Relaxed structures: I4/mmm Bi2O2Se(112) on Pnma Ca2GeO4(100)

1 cell of Bi2O2Se(112) on 1 of Ca2GeO4(100), with [1-10] along [001]; the film is strained by +1.0% and −4.7% in the plane and +1.7% along its normal. The learned potential PET-MAD placed the film on the substrate, for up to three pairs of terminations. DFT then relaxed up to 6 Å on each side of the interface, with the rest of the substrate held and the rest of the film rigid, and the same atoms of each slab alone.

The strained slab of I4/mmm Bi2O2Se(112) alone (18 Bi, 18 O and 9 Se atoms), relaxed in r2SCAN+rVV10:
45
Lattice="5.2371 0 0 0 6.7692 0 0 0 34.56" pbc="T T F"
Bi 2.289 0.961 6.802
Se 4.907 2.479 7.187
O 1.005 6.029 7.223
O 3.571 6.029 7.222
Bi 2.288 4.366 7.827
Bi 4.907 6.534 8.875
Se 2.288 1.405 9.574
O 0.994 4.748 9.638
O 3.582 4.748 9.639
Bi 4.907 3.04 10.297
Bi 2.288 5.322 11.456
Se 4.905 0.249 12.181
O 0.978 3.628 12.174
O 3.597 3.627 12.176
Bi 2.289 1.879 12.93
Bi 4.908 4.233 13.962
O 0.979 2.49 14.724
O 3.597 2.49 14.722
Se 2.286 5.881 14.729
Bi 4.907 0.742 15.478
Bi 2.29 3.096 16.511
O 0.978 1.353 17.27
O 3.597 1.352 17.272
Se 4.905 4.744 17.277
Bi 2.289 6.374 18.027
Bi 4.908 1.958 19.059
O 0.979 0.215 19.82
O 3.597 0.216 19.819
Se 2.286 3.606 19.826
Bi 4.907 5.237 20.575
Bi 2.29 0.821 21.607
Se 4.905 2.469 22.374
O 0.978 5.848 22.367
O 3.597 5.847 22.369
Bi 2.289 4.099 23.123
Bi 4.909 6.422 24.214
O 0.995 4.725 24.911
O 3.583 4.724 24.91
Se 2.29 1.326 24.956
Bi 4.907 2.93 25.68
Bi 2.292 5.11 26.737
O 1.009 3.449 27.331
O 3.569 3.444 27.333
Se 4.905 0.237 27.354
Bi 2.286 1.728 27.727
